Relaxed structures from a DFT study of the gas-phase oxidative addition RhCp + HI → RhHCpI

They can include metastable forms and fragments. Learned potentials proposed many of the starting structures.

A free molecule (5 C, 6 H, 1 I and 1 Rh atoms, singlet), relaxed in ωB97X-D3(BJ):
13
pbc="F F F"
Rh 0.116 1.105 0.37
C 1.199 -0.658 -0.195
H 2.283 -0.659 -0.29
C 0.449 -0.944 0.971
H 0.858 -1.224 1.942
C -0.971 -0.893 0.637
H -1.789 -1.07 1.336
C -1.092 -0.492 -0.688
H -2.017 -0.287 -1.224
C 0.254 -0.248 -1.198
H 0.496 0.075 -2.21
H 1.373 2.015 0.385
I -1.158 3.28 0.165

The reactants' complex (5 C, 6 H, 1 I and 1 Rh atoms, triplet), relaxed in ωB97X-D3(BJ):
13
pbc="F F F"
Rh -0.652 -0.823 0.259
C 1.072 0.697 0.499
H 1.739 0.751 1.359
C 1.291 -0.076 -0.681
H 2.154 -0.71 -0.882
C 0.192 0.152 -1.566
H 0.081 -0.262 -2.568
C -0.704 1.071 -0.93
H -1.618 1.478 -1.362
C -0.156 1.407 0.347
H -0.59 2.1 1.067
I -0.797 -2.368 2.339
H -2.011 -3.416 2.119
